Relaxed point defects in Rh4GaSi3 (Pm)

Each is one defect in a periodic cell, named by the atoms that it adds and removes. Nearby atoms may have rearranged, and its site needn't be the most stable one. Unless it was free, the lattice is the bulk crystal's, which may come from another functional.

One Rh vacancy (Ga8Rh31Si24), relaxed in r2SCAN:
63
Lattice="-5.6696 5.9895 6.4771 5.6696 5.9895 -6.4771 -0.0182 -23.9578 -13.0093" pbc="T T T"
Rh 2.829 -16.471 -14.886
Rh 2.828 -13.496 -14.88
Si 3.886 -11.987 -13.346
Si 3.886 -8.976 -13.346
Si 1.738 -16.471 -12.692
Si 1.74 -13.504 -12.686
Si 1.734 -10.482 -12.662
Rh 0.01 -17.956 -11.785
Rh 0.01 -14.986 -11.785
Rh -0.035 -20.937 -11.717
Rh -0.035 -12.005 -11.717
Rh 2.847 -8.954 -11.136
Rh 2.894 -5.979 -11.116
Si -1.119 -19.47 -10.098
Si -1.08 -16.471 -10.112
Si -1.119 -13.472 -10.098
Si -1.085 -10.482 -10.113
Ga 1.059 -11.984 -9.421
Ga 1.059 -8.979 -9.421
Ga 1.074 -5.985 -9.436
Rh -2.827 -16.471 -8.4
Rh -2.842 -13.457 -8.403
Rh 2.833 -4.492 -8.366
Rh 2.84 -1.495 -8.382
Rh -0.068 -13.487 -7.756
Rh -0.068 -7.476 -7.756
Rh -0.07 -4.492 -7.756
Rh -0.049 -10.482 -7.748
Si -1.769 -11.973 -6.862
Si -1.769 -8.99 -6.862
Si 3.97 0.027 -6.904
Si 3.97 2.968 -6.904
Si -3.93 -13.449 -6.209
Si 1.774 -1.479 -6.162
Si 1.782 1.497 -6.166
Si 1.754 -4.492 -6.146
Rh 0.014 -8.975 -5.212
Rh -0.013 -5.98 -5.174
Rh -0.013 -3.004 -5.174
Rh 0.014 -0.009 -5.212
Rh -2.823 -6.02 -4.659
Rh -2.776 -8.995 -4.639
Rh 2.909 2.988 -4.621
Rh 2.85 5.978 -4.602
Si -1.208 -4.492 -3.721
Si -1.068 -7.486 -3.561
Si -1.068 -1.499 -3.561
Si -1.084 1.497 -3.584
Ga -4.596 -8.989 -2.959
Ga 1.102 0 -2.927
Ga 1.102 2.995 -2.927
Ga 1.027 6.061 -2.793
Rh -2.76 -4.492 -1.924
Rh -2.83 -1.499 -1.905
Rh -0.073 1.497 -1.268
Rh -0.067 -1.435 -1.248
Rh -0.067 4.43 -1.248
Si -1.792 0 -0.35
Si -1.792 2.994 -0.35
Si -3.896 -1.515 0.315
Rh -2.82 3.006 1.875
Rh -2.76 5.996 1.856
Ga -4.643 2.924 3.684

One Ga vacancy (Ga7Rh32Si24), relaxed in r2SCAN:
63
Lattice="-5.6696 5.9895 6.4771 5.6696 5.9895 -6.4771 -0.0182 -23.9578 -13.0093" pbc="T T T"
Rh 2.82 -16.482 -14.883
Rh 2.826 -13.483 -14.869
Si 3.914 -8.961 -13.364
Si 3.885 -11.979 -13.333
Si 1.738 -16.461 -12.658
Si 1.732 -13.466 -12.663
Si 1.732 -10.492 -12.663
Rh -0.008 -20.997 -11.721
Rh -0.015 -17.968 -11.719
Rh -0.008 -14.939 -11.721
Rh -0.038 -11.979 -11.731
Rh 2.88 -9.003 -11.121
Rh 2.878 -5.989 -11.122
Si -1.093 -19.48 -10.093
Si -1.093 -16.456 -10.093
Si -1.053 -13.404 -10.06
Si -1.053 -10.554 -10.06
Ga 1.069 -9.074 -9.424
Ga 1.073 -5.989 -9.431
Rh -2.843 -16.464 -8.392
Rh -2.85 -13.466 -8.406
Rh 2.826 -4.482 -8.373
Rh 2.812 -1.496 -8.342
Rh -0.09 -13.429 -7.779
Rh -0.09 -10.529 -7.779
Rh -0.073 -7.491 -7.777
Rh -0.073 -4.488 -7.777
Si -1.794 -11.979 -6.866
Si -1.756 -9.007 -6.887
Si 3.894 2.98 -6.851
Si 3.886 0 -6.839
Si -3.932 -13.486 -6.18
Si 1.749 -4.491 -6.162
Si 1.743 -1.479 -6.16
Si 1.743 1.479 -6.16
Rh -0.003 -8.969 -5.215
Rh -0.011 -5.989 -5.217
Rh -0.003 -3.01 -5.215
Rh -0.003 0 -5.226
Rh -2.819 -5.989 -4.659
Rh -2.789 -8.966 -4.644
Rh 2.899 3.004 -4.621
Rh 2.882 5.989 -4.625
Si -1.127 -7.477 -3.579
Si -1.127 -4.502 -3.579
Si -1.098 -1.503 -3.595
Si -1.098 1.503 -3.595
Ga -4.601 -8.895 -2.947
Ga 1.084 0 -2.922
Ga 1.087 3.003 -2.928
Ga 1.068 5.989 -2.928
Rh -2.857 -4.493 -1.865
Rh -2.844 -1.507 -1.896
Rh -0.075 -1.506 -1.277
Rh -0.075 1.506 -1.277
Rh -0.065 4.496 -1.258
Rh -0.065 7.483 -1.258
Si -1.77 0 -0.372
Si -1.775 3.009 -0.374
Si -3.921 -1.498 0.315
Rh -2.77 2.985 1.856
Rh -2.775 5.989 1.874
Ga -4.583 2.987 3.549

One Si vacancy (Ga8Rh32Si23), relaxed in r2SCAN:
63
Lattice="-5.6696 5.9895 6.4771 5.6696 5.9895 -6.4771 -0.0182 -23.9578 -13.0093" pbc="T T T"
Rh 2.813 -16.471 -14.867
Rh 2.809 -13.502 -14.879
Si 3.9 -11.969 -13.368
Si 3.9 -8.994 -13.368
Si 1.736 -13.476 -12.66
Si 1.759 -16.471 -12.614
Si 1.773 -10.482 -12.643
Rh -0.02 -20.97 -11.728
Rh 0 -18.001 -11.683
Rh 0 -14.941 -11.683
Rh -0.02 -11.972 -11.728
Rh 2.888 -8.911 -11.191
Rh 2.9 -5.985 -11.118
Si -1.107 -19.49 -10.084
Si -1.094 -16.471 -10.095
Si -1.107 -13.452 -10.084
Si -1.109 -10.482 -10.098
Ga 1.109 -11.957 -9.46
Ga 1.109 -9.006 -9.46
Ga 1.095 -6.002 -9.41
Rh -2.84 -16.471 -8.422
Rh -2.861 -13.451 -8.402
Rh 2.85 -4.492 -8.369
Rh 2.846 -1.45 -8.379
Rh -0.078 -13.442 -7.789
Rh -0.088 -10.482 -7.778
Rh -0.078 -7.521 -7.789
Rh -0.068 -4.492 -7.773
Si -1.78 -11.975 -6.863
Si -1.78 -8.988 -6.863
Si 3.931 0.009 -6.819
Si 3.931 2.986 -6.819
Si -3.934 -13.476 -6.183
Si 1.751 -4.492 -6.155
Si 1.738 -1.5 -6.156
Si 1.741 1.497 -6.161
Rh 0.039 -6.005 -5.281
Rh 0.039 -2.979 -5.281
Rh 0.003 -8.993 -5.21
Rh 0.003 0.009 -5.21
Rh -2.782 -6.063 -4.713
Rh -2.769 -8.989 -4.641
Rh 2.895 2.999 -4.618
Rh 2.889 5.993 -4.616
Si -1.078 -7.377 -3.606
Si -1.078 -1.607 -3.606
Si -1.082 1.497 -3.577
Ga 1.004 6.083 -2.96
Ga -4.575 -8.972 -2.933
Ga 1.077 -0.018 -2.921
Ga 1.077 3.013 -2.921
Rh -2.824 -1.545 -1.902
Rh -2.843 -4.492 -1.8
Rh -0.059 -1.533 -1.269
Rh -0.055 1.497 -1.264
Rh -0.059 4.528 -1.269
Rh -0.002 7.487 -1.132
Si -1.768 -0.015 -0.378
Si -1.768 3.01 -0.378
Si -3.931 -1.495 0.321
Rh -2.78 2.992 1.862
Rh -2.774 5.985 1.86
Ga -4.666 2.901 3.517
